Relaxed surfaces of TmScS3 (R-3)

Miller indices refer to the conventional cell with roughly a = 6.6 Å, c = 17.9 Å. A slab's termination, or an adsorbate's site, needn't be the most stable one. Unless it was free, the lattice is the bulk crystal's, which may come from another functional.

A (01-12) slab (18 S, 6 Sc and 6 Tm atoms), relaxed in r2SCAN:
30
Lattice="6.6131 0 0 0 7.0959 0 0 0 27.9945" pbc="T T F"
S 0.968 4.608 7.683
S 2.216 1.121 7.767
Tm 3.138 5.808 8.341
Sc 0.207 2.335 8.464
S 5.304 0.272 8.971
S 4.619 3.694 9.088
Sc 3.339 1.675 10.006
Tm 6.567 5.317 10.072
S 1.12 2.823 10.696
S 2.339 6.362 10.732
S 4.273 1.61 12.44
S 5.539 5.189 12.55
Tm 6.593 2.726 13.074
Sc 3.32 6.337 13.101
S 1.296 0.631 14.022
S 2.011 4.316 13.973
Tm 3.327 2.221 14.921
Sc 6.6 5.706 14.894
S 4.381 6.854 15.445
S 5.646 3.337 15.554
S 2.187 2.124 17.298
S 0.967 5.681 17.262
Tm 3.353 6.726 17.923
Sc 6.581 3.272 17.989
S 5.3 1.253 18.906
S 4.615 4.675 19.023
Sc 3.099 2.612 19.53
Tm 0.169 6.235 19.653
S 1.091 3.826 20.228
S 2.338 0.34 20.311

A (0001) slab (18 S, 6 Sc and 6 Tm atoms), relaxed in r2SCAN:
30
Lattice="6.6131 0 0 -3.3065 5.7271 0 0 0 32.7931" pbc="T T F"
S 4.449 0.11 8.874
S 1.177 1.819 8.874
S 4.294 3.798 8.874
Sc 0 0 9.994
Tm 0 3.818 9.968
Tm 3.307 1.909 10.347
S -0.92 1.928 11.873
S 2.097 3.966 11.873
S -1.176 5.56 11.873
Sc 0 0 13.318
Sc 0 3.818 13.5
S 0.923 1.827 14.891
S -2.186 4.014 14.891
S 1.263 5.613 14.891
Tm 3.307 1.909 16.044
Tm 0 0 16.749
S 2.383 0.082 17.903
S 5.35 2.023 17.903
S 2.186 3.622 17.903
Sc 0 3.818 19.293
Sc 3.307 1.909 19.475
S 1.176 2.076 20.92
S -2.097 3.67 20.92
S 0.92 5.708 20.92
Tm 0 0 22.446
Sc 3.307 1.909 22.799
Tm 0 3.818 22.825
S 2.129 0.09 23.919
S 5.471 1.799 23.919
S 2.319 3.838 23.919

A (02-21) slab (24 S, 8 Sc and 8 Tm atoms), relaxed in r2SCAN:
40
Lattice="6.6131 0 0 -3.3065 12.1137 0 0 0 25.8968" pbc="T T F"
S 0.641 4.778 7.637
S 4.347 7.342 7.668
S 0.992 10.319 8.142
Tm 2.814 5.472 8.704
Sc 2.996 9.205 8.692
S 2.328 1.607 9.1
Sc 0.276 2.906 9.372
Tm -0.455 6.522 9.363
S 4.78 4.316 9.787
S 1.949 7.462 10.092
Tm 0.094 11.521 10.205
S -2.292 10.219 10.523
S 5.448 1.165 10.707
S 1.355 4.31 11.074
Sc 3.378 2.716 11.186
S -1.131 7.076 11.91
Sc 3.28 8.346 12.17
S 1.296 10.044 12.241
S 2.394 0.854 12.566
Tm 3.325 11.814 12.577
S 4.219 3.849 13.331
Tm -0.018 5.002 13.32
S 2.011 6.773 13.656
Sc 0.027 8.47 13.726
S -2.176 9.741 13.987
Sc 3.235 1.987 14.711
S 5.259 0.393 14.823
S 1.165 3.538 15.19
S -1.014 6.597 15.373
Tm 3.212 5.295 15.691
S 1.358 9.354 15.805
S 1.833 0.387 16.11
Sc -0.276 1.797 16.525
Tm 3.762 10.295 16.533
S 4.285 3.096 16.797
Sc 0.311 7.612 17.204
Tm 0.493 11.344 17.192
S 2.315 6.498 17.755
S -1.041 9.474 18.229
S 2.666 12.039 18.26

A (11-20) slab (24 S, 8 Sc and 8 Tm atoms), relaxed in r2SCAN:
40
Lattice="7.0959 0 0 0.9328 9.6548 0 0 0 27.7965" pbc="T T F"
S 0.644 2.682 7.711
S 5.129 5.855 7.897
S 3.27 8.725 8.146
Tm 5.665 3.484 8.908
Sc 2.205 1.441 9.041
Tm 2.814 6.208 9.05
Sc 5.473 8.114 9.101
S 4.813 0.966 9.631
S 3.049 3.777 10.064
S 7.698 7.244 10.204
S 4.269 7.134 11.084
S 1.18 0.996 11.261
S 6.485 3.948 11.316
Tm 5.742 1.479 12.154
Sc 1.769 3.349 12.24
Tm 2.143 8.22 12.246
Sc 6.391 6.291 12.281
S 1.647 5.726 13.225
S 6.779 8.697 13.263
S 3.745 2.456 13.577
S 0.269 2.371 14.219
S 5.264 5.785 14.533
S 3.3 8.756 14.571
Sc 5.653 8.192 15.515
Sc 2.245 1.479 15.557
Tm 5.368 3.349 15.642
Tm 2.804 6.262 15.55
S 4.625 0.88 16.481
S 2.834 3.831 16.535
S 7.774 7.348 16.712
S 4.345 7.238 17.593
S 0.966 1.051 17.732
S 6.297 3.861 18.166
Sc 6.57 6.368 18.695
Tm 2.133 8.274 18.747
Sc 1.809 3.387 18.756
Tm 5.445 1.344 18.889
S 1.677 5.757 19.65
S 6.914 8.627 19.899
S 3.37 2.145 20.085

A (2-1-13) slab (24 S, 8 Sc and 8 Tm atoms), relaxed in r2SCAN with the first 18 atoms held:
40
Lattice="7.0959 0 0 3.0816 11.0319 0 0 0 26.5761" pbc="T T F"
S 1.186 1.583 11.42
S 2.387 5.481 11.615
Sc 4.765 6.597 11.732
S 3.38 8.833 11.714
S 6.797 8.145 11.969
Sc 5.413 10.381 11.95
S 4.709 0.466 12.067
S 5.91 4.363 12.263
Tm 1.288 3.605 13.139
Tm 8.89 7.427 13.438
S 4.268 6.669 14.313
S 5.469 10.566 14.509
Sc 4.765 0.651 14.626
S 3.38 2.886 14.607
Sc 5.413 4.434 14.844
S 6.797 2.199 14.863
S 7.79 5.551 14.961
S 8.991 9.449 15.156
S 6.512 0.663 8.545
S 3.654 3.075 8.647
S 8.76 7.693 8.568
S 7.495 3.889 8.793
Sc 1.652 1.702 9.02
Sc 2.405 5.243 9.157
Tm 6.372 7.945 9.165
S 4.784 6.082 9.31
S 6.057 10.429 9.32
Tm 8.748 9.957 10.139
Tm 5.686 2.628 10.206
Tm 1.429 1.075 16.437
Tm 4.491 8.403 16.37
S 4.12 0.603 17.256
S 5.393 4.95 17.266
Tm 3.806 3.087 17.411
Sc 7.773 5.789 17.419
Sc 8.526 9.329 17.556
S 2.682 7.142 17.783
S 6.524 7.957 17.929
S 1.417 3.339 18.008
S 3.665 10.368 18.031
